Relaxed structures from a DFT study of an adlayer of hfac on Ir(111)

They can include metastable forms and reference structures, such as a clean host or a free molecule. Learned potentials proposed many of the starting structures, and made any amorphous part.

A slab (C5F6HIr150O2), relaxed in rev-vdW-DF2 with the first 100 atoms held:
164
Lattice="13.643 0 0 -6.8215 11.8152 0 0 0 32.5" pbc="T T F"
Ir 1.364 0.788 6
Ir 4.093 0.788 6
Ir 6.821 0.788 6
Ir 9.55 0.788 6
Ir 12.279 0.788 6
Ir 0 3.151 6
Ir 2.729 3.151 6
Ir 5.457 3.151 6
Ir 8.186 3.151 6
Ir 10.914 3.151 6
Ir -1.364 5.514 6
Ir 1.364 5.514 6
Ir 4.093 5.514 6
Ir 6.822 5.514 6
Ir 9.55 5.514 6
Ir -2.729 7.877 6
Ir 0 7.877 6
Ir 2.729 7.877 6
Ir 5.457 7.877 6
Ir 8.186 7.877 6
Ir -4.093 10.24 6
Ir -1.364 10.24 6
Ir 1.364 10.24 6
Ir 4.093 10.24 6
Ir 6.822 10.24 6
Ir 0 0 8.228
Ir 2.729 0 8.228
Ir 5.457 0 8.228
Ir 8.186 0 8.228
Ir 10.914 0 8.228
Ir -1.364 2.363 8.228
Ir 1.364 2.363 8.228
Ir 4.093 2.363 8.228
Ir 6.822 2.363 8.228
Ir 9.55 2.363 8.228
Ir -2.729 4.726 8.228
Ir 0 4.726 8.228
Ir 2.729 4.726 8.228
Ir 5.457 4.726 8.228
Ir 8.186 4.726 8.228
Ir -4.093 7.089 8.228
Ir -1.364 7.089 8.228
Ir 1.364 7.089 8.228
Ir 4.093 7.089 8.228
Ir 6.821 7.089 8.228
Ir -5.457 9.452 8.228
Ir -2.729 9.452 8.228
Ir 0 9.452 8.228
Ir 2.729 9.452 8.228
Ir 5.457 9.452 8.228
Ir 0 1.575 10.456
Ir 2.729 1.575 10.456
Ir 5.457 1.575 10.456
Ir 8.186 1.575 10.456
Ir 10.914 1.575 10.456
Ir -1.364 3.938 10.456
Ir 1.364 3.938 10.456
Ir 4.093 3.938 10.456
Ir 6.822 3.938 10.456
Ir 9.55 3.938 10.456
Ir -2.729 6.301 10.456
Ir 0 6.301 10.456
Ir 2.729 6.301 10.456
Ir 5.457 6.301 10.456
Ir 8.186 6.301 10.456
Ir -4.093 8.665 10.456
Ir -1.364 8.665 10.456
Ir 1.364 8.665 10.456
Ir 4.093 8.665 10.456
Ir 6.821 8.665 10.456
Ir -5.457 11.027 10.456
Ir -2.729 11.027 10.456
Ir 0 11.027 10.456
Ir 2.729 11.027 10.456
Ir 5.457 11.027 10.456
Ir 1.364 0.788 12.684
Ir 4.093 0.788 12.684
Ir 6.821 0.788 12.684
Ir 9.55 0.788 12.684
Ir 12.279 0.788 12.684
Ir 0 3.151 12.684
Ir 2.729 3.151 12.684
Ir 5.457 3.151 12.684
Ir 8.186 3.151 12.684
Ir 10.914 3.151 12.684
Ir -1.364 5.514 12.684
Ir 1.364 5.514 12.684
Ir 4.093 5.514 12.684
Ir 6.822 5.514 12.684
Ir 9.55 5.514 12.684
Ir -2.729 7.877 12.684
Ir 0 7.877 12.684
Ir 2.729 7.877 12.684
Ir 5.457 7.877 12.684
Ir 8.186 7.877 12.684
Ir -4.093 10.24 12.684
Ir -1.364 10.24 12.684
Ir 1.364 10.24 12.684
Ir 4.093 10.24 12.684
Ir 6.822 10.24 12.684
Ir -1.361 2.36 14.9
Ir 1.368 2.361 14.895
Ir 4.1 2.363 14.89
Ir 6.826 2.363 14.896
Ir 9.554 2.359 14.897
Ir -2.727 4.726 14.899
Ir 0.001 4.726 14.898
Ir 2.735 4.728 14.899
Ir 5.46 4.741 14.929
Ir 8.186 4.73 14.904
Ir -1.363 7.091 14.899
Ir 1.369 7.092 14.891
Ir 4.101 7.092 14.919
Ir 6.808 7.092 14.929
Ir 9.546 7.091 14.897
Ir 2.743 9.444 14.923
Ir 5.453 9.441 14.916
Ir 8.173 9.444 14.908
Ir -2.73 9.452 14.902
Ir 0.007 9.451 14.901
Ir -4.095 11.811 14.901
Ir -1.358 11.813 14.896
Ir 1.377 11.81 14.898
Ir 4.112 11.8 14.933
Ir 6.808 11.802 14.921
Ir 0.015 1.609 17.079
Ir 2.737 1.579 17.082
Ir 5.462 1.575 17.081
Ir 8.188 1.574 17.085
Ir 10.906 1.597 17.081
Ir -1.364 3.942 17.084
Ir 1.367 3.939 17.086
Ir 4.083 3.915 17.076
Ir 6.838 3.911 17.08
Ir 9.554 3.941 17.089
Ir -2.726 6.303 17.084
Ir -0.005 6.301 17.082
Ir 2.688 6.285 17.067
Ir 5.479 6.27 17.139
Ir 8.211 6.305 17.083
Ir -4.08 8.662 17.082
Ir -1.365 8.665 17.087
Ir 1.345 8.662 17.086
Ir -5.414 11.05 17.069
Ir -2.713 11.031 17.082
Ir 0.002 11.029 17.084
Ir 2.71 11.034 17.082
Ir 5.481 11.071 17.135
Ir 4.062 8.649 17.175
Ir 6.834 8.684 17.182
C 6.11 9.281 19.108
O 5.934 10.651 19.05
O 5.158 6.28 19.212
C 4.695 8.654 19.248
C 4.583 7.287 19.706
H 4.057 9.334 19.826
F -5.412 9.656 20.165
C 7.063 8.989 20.286
F 7.348 7.67 20.399
C 3.699 6.983 20.94
F 2.581 7.745 20.919
F 3.333 5.694 20.975
F 6.494 9.379 21.455
F 4.381 7.269 22.07

A slab (C5F6HIr150O2), relaxed in rev-vdW-DF2 with the first 100 atoms held:
164
Lattice="13.643 0 0 -6.8215 11.8152 0 0 0 32.5" pbc="T T F"
Ir 1.364 0.788 6
Ir 4.093 0.788 6
Ir 6.821 0.788 6
Ir 9.55 0.788 6
Ir 12.279 0.788 6
Ir 0 3.151 6
Ir 2.729 3.151 6
Ir 5.457 3.151 6
Ir 8.186 3.151 6
Ir 10.914 3.151 6
Ir -1.364 5.514 6
Ir 1.364 5.514 6
Ir 4.093 5.514 6
Ir 6.822 5.514 6
Ir 9.55 5.514 6
Ir -2.729 7.877 6
Ir 0 7.877 6
Ir 2.729 7.877 6
Ir 5.457 7.877 6
Ir 8.186 7.877 6
Ir -4.093 10.24 6
Ir -1.364 10.24 6
Ir 1.364 10.24 6
Ir 4.093 10.24 6
Ir 6.822 10.24 6
Ir 0 0 8.228
Ir 2.729 0 8.228
Ir 5.457 0 8.228
Ir 8.186 0 8.228
Ir 10.914 0 8.228
Ir -1.364 2.363 8.228
Ir 1.364 2.363 8.228
Ir 4.093 2.363 8.228
Ir 6.822 2.363 8.228
Ir 9.55 2.363 8.228
Ir -2.729 4.726 8.228
Ir 0 4.726 8.228
Ir 2.729 4.726 8.228
Ir 5.457 4.726 8.228
Ir 8.186 4.726 8.228
Ir -4.093 7.089 8.228
Ir -1.364 7.089 8.228
Ir 1.364 7.089 8.228
Ir 4.093 7.089 8.228
Ir 6.821 7.089 8.228
Ir -5.457 9.452 8.228
Ir -2.729 9.452 8.228
Ir 0 9.452 8.228
Ir 2.729 9.452 8.228
Ir 5.457 9.452 8.228
Ir 0 1.575 10.456
Ir 2.729 1.575 10.456
Ir 5.457 1.575 10.456
Ir 8.186 1.575 10.456
Ir 10.914 1.575 10.456
Ir -1.364 3.938 10.456
Ir 1.364 3.938 10.456
Ir 4.093 3.938 10.456
Ir 6.822 3.938 10.456
Ir 9.55 3.938 10.456
Ir -2.729 6.301 10.456
Ir 0 6.301 10.456
Ir 2.729 6.301 10.456
Ir 5.457 6.301 10.456
Ir 8.186 6.301 10.456
Ir -4.093 8.665 10.456
Ir -1.364 8.665 10.456
Ir 1.364 8.665 10.456
Ir 4.093 8.665 10.456
Ir 6.821 8.665 10.456
Ir -5.457 11.027 10.456
Ir -2.729 11.027 10.456
Ir 0 11.027 10.456
Ir 2.729 11.027 10.456
Ir 5.457 11.027 10.456
Ir 1.364 0.788 12.684
Ir 4.093 0.788 12.684
Ir 6.821 0.788 12.684
Ir 9.55 0.788 12.684
Ir 12.279 0.788 12.684
Ir 0 3.151 12.684
Ir 2.729 3.151 12.684
Ir 5.457 3.151 12.684
Ir 8.186 3.151 12.684
Ir 10.914 3.151 12.684
Ir -1.364 5.514 12.684
Ir 1.364 5.514 12.684
Ir 4.093 5.514 12.684
Ir 6.822 5.514 12.684
Ir 9.55 5.514 12.684
Ir -2.729 7.877 12.684
Ir 0 7.877 12.684
Ir 2.729 7.877 12.684
Ir 5.457 7.877 12.684
Ir 8.186 7.877 12.684
Ir -4.093 10.24 12.684
Ir -1.364 10.24 12.684
Ir 1.364 10.24 12.684
Ir 4.093 10.24 12.684
Ir 6.822 10.24 12.684
Ir -1.366 2.364 14.896
Ir 1.369 2.363 14.89
Ir 4.095 2.358 14.89
Ir 6.82 2.362 14.895
Ir 9.552 2.359 14.892
Ir -2.728 4.726 14.897
Ir 0.002 4.729 14.895
Ir 2.735 4.728 14.901
Ir 5.457 4.741 14.937
Ir 8.186 4.725 14.9
Ir -1.363 7.092 14.896
Ir 1.37 7.098 14.895
Ir 4.099 7.095 14.915
Ir 6.796 7.075 14.918
Ir 9.546 7.088 14.896
Ir 2.76 9.433 14.945
Ir 5.459 9.442 14.908
Ir 8.184 9.447 14.898
Ir -2.729 9.452 14.9
Ir 0.009 9.454 14.9
Ir -1.367 11.813 14.899
Ir 1.374 11.808 14.901
Ir 4.111 11.796 14.935
Ir 6.82 11.813 14.89
Ir -4.121 11.796 14.951
Ir 0.009 1.633 17.067
Ir 2.734 1.596 17.087
Ir 5.46 1.576 17.082
Ir 8.184 1.579 17.086
Ir 10.9 1.6 17.078
Ir -1.369 3.95 17.081
Ir 1.367 3.945 17.084
Ir 4.082 3.915 17.08
Ir 6.836 3.916 17.081
Ir 9.554 3.938 17.088
Ir -2.73 6.302 17.082
Ir -0.011 6.308 17.079
Ir 2.682 6.285 17.063
Ir 5.466 6.285 17.142
Ir 8.208 6.291 17.074
Ir 6.882 8.638 17.102
Ir -4.057 8.657 17.075
Ir -1.354 8.669 17.089
Ir 1.348 8.668 17.087
Ir -2.722 11.027 17.085
Ir -0.007 11.031 17.088
Ir 2.715 11.046 17.086
Ir -5.471 11.054 17.139
Ir 5.459 11.113 17.102
Ir 4.092 8.678 17.321
O 6.669 10.747 18.835
C 6.502 9.342 19.031
O 5.184 6.603 19.131
C 5.039 9.055 19.249
C 4.481 7.729 19.311
H 4.499 9.831 19.804
F 2.582 6.422 19.972
F -4.975 9.395 20.063
C 7.408 8.919 20.203
C 3.312 7.52 20.287
F 7.485 7.582 20.341
F 2.473 8.578 20.341
F 6.917 9.424 21.366
F 3.812 7.327 21.529

A slab (C5F6HIr150O2), relaxed in rev-vdW-DF2 with the first 100 atoms held:
164
Lattice="13.643 0 0 -6.8215 11.8152 0 0 0 32.5" pbc="T T F"
Ir 1.364 0.788 6
Ir 4.093 0.788 6
Ir 6.821 0.788 6
Ir 9.55 0.788 6
Ir 12.279 0.788 6
Ir 0 3.151 6
Ir 2.729 3.151 6
Ir 5.457 3.151 6
Ir 8.186 3.151 6
Ir 10.914 3.151 6
Ir -1.364 5.514 6
Ir 1.364 5.514 6
Ir 4.093 5.514 6
Ir 6.822 5.514 6
Ir 9.55 5.514 6
Ir -2.729 7.877 6
Ir 0 7.877 6
Ir 2.729 7.877 6
Ir 5.457 7.877 6
Ir 8.186 7.877 6
Ir -4.093 10.24 6
Ir -1.364 10.24 6
Ir 1.364 10.24 6
Ir 4.093 10.24 6
Ir 6.822 10.24 6
Ir 0 0 8.228
Ir 2.729 0 8.228
Ir 5.457 0 8.228
Ir 8.186 0 8.228
Ir 10.914 0 8.228
Ir -1.364 2.363 8.228
Ir 1.364 2.363 8.228
Ir 4.093 2.363 8.228
Ir 6.822 2.363 8.228
Ir 9.55 2.363 8.228
Ir -2.729 4.726 8.228
Ir 0 4.726 8.228
Ir 2.729 4.726 8.228
Ir 5.457 4.726 8.228
Ir 8.186 4.726 8.228
Ir -4.093 7.089 8.228
Ir -1.364 7.089 8.228
Ir 1.364 7.089 8.228
Ir 4.093 7.089 8.228
Ir 6.821 7.089 8.228
Ir -5.457 9.452 8.228
Ir -2.729 9.452 8.228
Ir 0 9.452 8.228
Ir 2.729 9.452 8.228
Ir 5.457 9.452 8.228
Ir 0 1.575 10.456
Ir 2.729 1.575 10.456
Ir 5.457 1.575 10.456
Ir 8.186 1.575 10.456
Ir 10.914 1.575 10.456
Ir -1.364 3.938 10.456
Ir 1.364 3.938 10.456
Ir 4.093 3.938 10.456
Ir 6.822 3.938 10.456
Ir 9.55 3.938 10.456
Ir -2.729 6.301 10.456
Ir 0 6.301 10.456
Ir 2.729 6.301 10.456
Ir 5.457 6.301 10.456
Ir 8.186 6.301 10.456
Ir -4.093 8.665 10.456
Ir -1.364 8.665 10.456
Ir 1.364 8.665 10.456
Ir 4.093 8.665 10.456
Ir 6.821 8.665 10.456
Ir -5.457 11.027 10.456
Ir -2.729 11.027 10.456
Ir 0 11.027 10.456
Ir 2.729 11.027 10.456
Ir 5.457 11.027 10.456
Ir 1.364 0.788 12.684
Ir 4.093 0.788 12.684
Ir 6.821 0.788 12.684
Ir 9.55 0.788 12.684
Ir 12.279 0.788 12.684
Ir 0 3.151 12.684
Ir 2.729 3.151 12.684
Ir 5.457 3.151 12.684
Ir 8.186 3.151 12.684
Ir 10.914 3.151 12.684
Ir -1.364 5.514 12.684
Ir 1.364 5.514 12.684
Ir 4.093 5.514 12.684
Ir 6.822 5.514 12.684
Ir 9.55 5.514 12.684
Ir -2.729 7.877 12.684
Ir 0 7.877 12.684
Ir 2.729 7.877 12.684
Ir 5.457 7.877 12.684
Ir 8.186 7.877 12.684
Ir -4.093 10.24 12.684
Ir -1.364 10.24 12.684
Ir 1.364 10.24 12.684
Ir 4.093 10.24 12.684
Ir 6.822 10.24 12.684
Ir 0.001 0.002 14.899
Ir 2.733 0.003 14.891
Ir 5.466 0.003 14.919
Ir 8.173 0.003 14.929
Ir 10.911 0.002 14.897
Ir 1.372 2.362 14.901
Ir 4.107 2.355 14.923
Ir 6.818 2.352 14.916
Ir 9.537 2.355 14.909
Ir 12.277 2.363 14.902
Ir 0.006 4.724 14.896
Ir 2.741 4.721 14.898
Ir 5.476 4.711 14.933
Ir 8.172 4.713 14.921
Ir 10.912 4.722 14.901
Ir -4.089 7.087 14.895
Ir -1.357 7.089 14.89
Ir 1.369 7.089 14.896
Ir 4.097 7.085 14.897
Ir 6.825 7.086 14.9
Ir -5.456 9.452 14.898
Ir -2.723 9.454 14.899
Ir 0.003 9.467 14.929
Ir 2.729 9.456 14.904
Ir 5.458 9.452 14.899
Ir -0.001 1.576 17.087
Ir 2.709 1.573 17.085
Ir 10.927 1.573 17.082
Ir -1.348 3.942 17.082
Ir 1.367 3.94 17.084
Ir 4.074 3.945 17.081
Ir 6.845 3.982 17.135
Ir 9.593 3.961 17.069
Ir -2.72 6.305 17.082
Ir 0.005 6.301 17.081
Ir 2.731 6.3 17.085
Ir 5.449 6.323 17.081
Ir 8.2 6.335 17.079
Ir -1.374 8.641 17.076
Ir 1.381 8.638 17.08
Ir -4.09 8.665 17.086
Ir 4.097 8.667 17.089
Ir 6.822 8.668 17.084
Ir -5.462 11.028 17.082
Ir -2.769 11.012 17.067
Ir 0.021 10.996 17.14
Ir 2.753 11.031 17.083
Ir 5.46 11.029 17.083
Ir 5.427 1.56 17.175
Ir 8.198 1.595 17.184
C 7.473 2.194 19.109
O 7.293 3.563 19.051
C 6.058 1.562 19.248
O -0.303 11.003 19.213
C 5.955 0.196 19.715
H 5.421 2.241 19.829
F 9.602 2.558 20.154
C 8.428 1.906 20.287
F 8.698 0.584 20.415
F 3.908 0.57 20.864
C -1.738 11.72 20.96
F -1.999 10.413 21.086
F 7.868 2.316 21.453
F 5.716 0.331 22.075

A slab (C5F6HIr150O2), relaxed in rev-vdW-DF2 with the first 100 atoms held:
164
Lattice="13.643 0 0 -6.8215 11.8152 0 0 0 32.5" pbc="T T F"
Ir 1.364 0.788 6
Ir 4.093 0.788 6
Ir 6.821 0.788 6
Ir 9.55 0.788 6
Ir 12.279 0.788 6
Ir 0 3.151 6
Ir 2.729 3.151 6
Ir 5.457 3.151 6
Ir 8.186 3.151 6
Ir 10.914 3.151 6
Ir -1.364 5.514 6
Ir 1.364 5.514 6
Ir 4.093 5.514 6
Ir 6.822 5.514 6
Ir 9.55 5.514 6
Ir -2.729 7.877 6
Ir 0 7.877 6
Ir 2.729 7.877 6
Ir 5.457 7.877 6
Ir 8.186 7.877 6
Ir -4.093 10.24 6
Ir -1.364 10.24 6
Ir 1.364 10.24 6
Ir 4.093 10.24 6
Ir 6.822 10.24 6
Ir 0 0 8.228
Ir 2.729 0 8.228
Ir 5.457 0 8.228
Ir 8.186 0 8.228
Ir 10.914 0 8.228
Ir -1.364 2.363 8.228
Ir 1.364 2.363 8.228
Ir 4.093 2.363 8.228
Ir 6.822 2.363 8.228
Ir 9.55 2.363 8.228
Ir -2.729 4.726 8.228
Ir 0 4.726 8.228
Ir 2.729 4.726 8.228
Ir 5.457 4.726 8.228
Ir 8.186 4.726 8.228
Ir -4.093 7.089 8.228
Ir -1.364 7.089 8.228
Ir 1.364 7.089 8.228
Ir 4.093 7.089 8.228
Ir 6.821 7.089 8.228
Ir -5.457 9.452 8.228
Ir -2.729 9.452 8.228
Ir 0 9.452 8.228
Ir 2.729 9.452 8.228
Ir 5.457 9.452 8.228
Ir 0 1.575 10.456
Ir 2.729 1.575 10.456
Ir 5.457 1.575 10.456
Ir 8.186 1.575 10.456
Ir 10.914 1.575 10.456
Ir -1.364 3.938 10.456
Ir 1.364 3.938 10.456
Ir 4.093 3.938 10.456
Ir 6.822 3.938 10.456
Ir 9.55 3.938 10.456
Ir -2.729 6.301 10.456
Ir 0 6.301 10.456
Ir 2.729 6.301 10.456
Ir 5.457 6.301 10.456
Ir 8.186 6.301 10.456
Ir -4.093 8.665 10.456
Ir -1.364 8.665 10.456
Ir 1.364 8.665 10.456
Ir 4.093 8.665 10.456
Ir 6.821 8.665 10.456
Ir -5.457 11.027 10.456
Ir -2.729 11.027 10.456
Ir 0 11.027 10.456
Ir 2.729 11.027 10.456
Ir 5.457 11.027 10.456
Ir 1.364 0.788 12.684
Ir 4.093 0.788 12.684
Ir 6.821 0.788 12.684
Ir 9.55 0.788 12.684
Ir 12.279 0.788 12.684
Ir 0 3.151 12.684
Ir 2.729 3.151 12.684
Ir 5.457 3.151 12.684
Ir 8.186 3.151 12.684
Ir 10.914 3.151 12.684
Ir -1.364 5.514 12.684
Ir 1.364 5.514 12.684
Ir 4.093 5.514 12.684
Ir 6.822 5.514 12.684
Ir 9.55 5.514 12.684
Ir -2.729 7.877 12.684
Ir 0 7.877 12.684
Ir 2.729 7.877 12.684
Ir 5.457 7.877 12.684
Ir 8.186 7.877 12.684
Ir -4.093 10.24 12.684
Ir -1.364 10.24 12.684
Ir 1.364 10.24 12.684
Ir 4.093 10.24 12.684
Ir 6.822 10.24 12.684
Ir 0.004 0.003 14.891
Ir 2.737 0.003 14.919
Ir 5.444 0.003 14.929
Ir 8.182 0.002 14.897
Ir 10.915 0.002 14.899
Ir -1.357 2.362 14.901
Ir 1.379 2.355 14.923
Ir 4.089 2.352 14.916
Ir 6.808 2.355 14.909
Ir 9.548 2.363 14.902
Ir -2.722 4.724 14.896
Ir 0.013 4.721 14.898
Ir 2.747 4.711 14.933
Ir 5.443 4.713 14.921
Ir 8.183 4.722 14.901
Ir -4.086 7.089 14.89
Ir -1.36 7.089 14.896
Ir 1.369 7.085 14.897
Ir 4.096 7.086 14.9
Ir 6.826 7.087 14.895
Ir -5.451 9.454 14.899
Ir -2.726 9.467 14.929
Ir 0 9.456 14.904
Ir 2.73 9.452 14.899
Ir 5.459 9.452 14.898
Ir -0.019 1.573 17.085
Ir 8.199 1.573 17.082
Ir 10.913 1.576 17.087
Ir -1.362 3.94 17.084
Ir 1.346 3.945 17.081
Ir 9.566 3.942 17.082
Ir 4.117 3.982 17.135
Ir 6.865 3.961 17.069
Ir -2.724 6.301 17.081
Ir 0.002 6.3 17.085
Ir 2.72 6.323 17.081
Ir 5.472 6.335 17.079
Ir 8.194 6.305 17.082
Ir -4.102 8.641 17.076
Ir -1.347 8.638 17.08
Ir 1.368 8.667 17.089
Ir 4.093 8.668 17.084
Ir 6.824 8.665 17.086
Ir -5.498 11.012 17.067
Ir -2.708 10.996 17.14
Ir 0.025 11.031 17.083
Ir 2.731 11.029 17.084
Ir 5.452 11.028 17.082
Ir 2.698 1.56 17.175
Ir 5.47 1.595 17.184
C 4.743 2.193 19.109
O 4.565 3.562 19.051
C 3.329 1.562 19.248
O -3.031 11.004 19.213
C 3.223 0.196 19.712
H 2.691 2.242 19.828
F 6.87 2.561 20.158
C 5.698 1.904 20.287
F 5.973 0.583 20.411
F 1.184 0.592 20.872
C -4.476 11.716 20.952
F -4.764 10.413 21.054
F 5.135 2.308 21.454
F 2.989 0.292 22.073

A slab (C5F6HIr150O2), relaxed in rev-vdW-DF2 with the first 100 atoms held:
164
Lattice="13.643 0 0 -6.8215 11.8152 0 0 0 32.5" pbc="T T F"
Ir 1.364 0.788 6
Ir 4.093 0.788 6
Ir 6.821 0.788 6
Ir 9.55 0.788 6
Ir 12.279 0.788 6
Ir 0 3.151 6
Ir 2.729 3.151 6
Ir 5.457 3.151 6
Ir 8.186 3.151 6
Ir 10.914 3.151 6
Ir -1.364 5.514 6
Ir 1.364 5.514 6
Ir 4.093 5.514 6
Ir 6.822 5.514 6
Ir 9.55 5.514 6
Ir -2.729 7.877 6
Ir 0 7.877 6
Ir 2.729 7.877 6
Ir 5.457 7.877 6
Ir 8.186 7.877 6
Ir -4.093 10.24 6
Ir -1.364 10.24 6
Ir 1.364 10.24 6
Ir 4.093 10.24 6
Ir 6.822 10.24 6
Ir 0 0 8.228
Ir 2.729 0 8.228
Ir 5.457 0 8.228
Ir 8.186 0 8.228
Ir 10.914 0 8.228
Ir -1.364 2.363 8.228
Ir 1.364 2.363 8.228
Ir 4.093 2.363 8.228
Ir 6.822 2.363 8.228
Ir 9.55 2.363 8.228
Ir -2.729 4.726 8.228
Ir 0 4.726 8.228
Ir 2.729 4.726 8.228
Ir 5.457 4.726 8.228
Ir 8.186 4.726 8.228
Ir -4.093 7.089 8.228
Ir -1.364 7.089 8.228
Ir 1.364 7.089 8.228
Ir 4.093 7.089 8.228
Ir 6.821 7.089 8.228
Ir -5.457 9.452 8.228
Ir -2.729 9.452 8.228
Ir 0 9.452 8.228
Ir 2.729 9.452 8.228
Ir 5.457 9.452 8.228
Ir 0 1.575 10.456
Ir 2.729 1.575 10.456
Ir 5.457 1.575 10.456
Ir 8.186 1.575 10.456
Ir 10.914 1.575 10.456
Ir -1.364 3.938 10.456
Ir 1.364 3.938 10.456
Ir 4.093 3.938 10.456
Ir 6.822 3.938 10.456
Ir 9.55 3.938 10.456
Ir -2.729 6.301 10.456
Ir 0 6.301 10.456
Ir 2.729 6.301 10.456
Ir 5.457 6.301 10.456
Ir 8.186 6.301 10.456
Ir -4.093 8.665 10.456
Ir -1.364 8.665 10.456
Ir 1.364 8.665 10.456
Ir 4.093 8.665 10.456
Ir 6.821 8.665 10.456
Ir -5.457 11.027 10.456
Ir -2.729 11.027 10.456
Ir 0 11.027 10.456
Ir 2.729 11.027 10.456
Ir 5.457 11.027 10.456
Ir 1.364 0.788 12.684
Ir 4.093 0.788 12.684
Ir 6.821 0.788 12.684
Ir 9.55 0.788 12.684
Ir 12.279 0.788 12.684
Ir 0 3.151 12.684
Ir 2.729 3.151 12.684
Ir 5.457 3.151 12.684
Ir 8.186 3.151 12.684
Ir 10.914 3.151 12.684
Ir -1.364 5.514 12.684
Ir 1.364 5.514 12.684
Ir 4.093 5.514 12.684
Ir 6.822 5.514 12.684
Ir 9.55 5.514 12.684
Ir -2.729 7.877 12.684
Ir 0 7.877 12.684
Ir 2.729 7.877 12.684
Ir 5.457 7.877 12.684
Ir 8.186 7.877 12.684
Ir -4.093 10.24 12.684
Ir -1.364 10.24 12.684
Ir 1.364 10.24 12.684
Ir 4.093 10.24 12.684
Ir 6.822 10.24 12.684
Ir 2.732 0.002 14.897
Ir 5.456 0.011 14.899
Ir 8.184 0.003 14.901
Ir -1.363 2.361 14.899
Ir 1.367 2.363 14.9
Ir 4.099 2.384 14.933
Ir 6.822 2.377 14.924
Ir 9.548 2.361 14.89
Ir 0.002 4.728 14.895
Ir 2.749 4.717 14.921
Ir 5.471 4.724 14.917
Ir 8.18 4.729 14.92
Ir 10.911 4.727 14.9
Ir -1.366 7.093 14.89
Ir 1.371 7.087 14.9
Ir 4.108 7.081 14.907
Ir 6.827 7.074 14.93
Ir 9.537 7.081 14.93
Ir 2.733 9.447 14.901
Ir 5.46 9.445 14.899
Ir 8.185 9.447 14.904
Ir -2.729 9.453 14.896
Ir 0.001 9.455 14.896
Ir -6.821 11.813 14.9
Ir 4.093 11.811 14.898
Ir -0.003 1.573 17.084
Ir 2.712 1.556 17.084
Ir 5.46 1.554 17.084
Ir 8.2 1.559 17.084
Ir 10.917 1.569 17.081
Ir -1.365 3.942 17.085
Ir 1.329 3.932 17.077
Ir 4.044 3.937 17.135
Ir 9.581 3.91 17.066
Ir -2.704 6.303 17.074
Ir -0.008 6.309 17.08
Ir 2.691 6.329 17.067
Ir 8.203 6.339 17.139
Ir -4.078 8.694 17.083
Ir -1.366 8.667 17.082
Ir 1.354 8.677 17.083
Ir 4.087 8.675 17.082
Ir 6.809 8.686 17.087
Ir -5.462 11.029 17.088
Ir -2.728 11.03 17.086
Ir -0.003 11.028 17.084
Ir 2.729 11.026 17.087
Ir 5.455 11.029 17.084
Ir 6.85 3.919 17.178
Ir 5.434 6.298 17.177
O 4.181 4.537 19.051
C 5.28 5.376 19.107
C 6.529 4.465 19.25
O 8.357 6.048 19.212
C 7.77 5.048 19.706
H 6.258 3.573 19.83
F 3.898 7.033 20.158
C 5.056 6.35 20.283
F 6.06 7.252 20.4
F 8.429 3.076 20.868
C 8.473 4.428 20.938
F 9.755 4.807 21.018
F 4.996 5.663 21.453
F 7.837 4.809 22.067
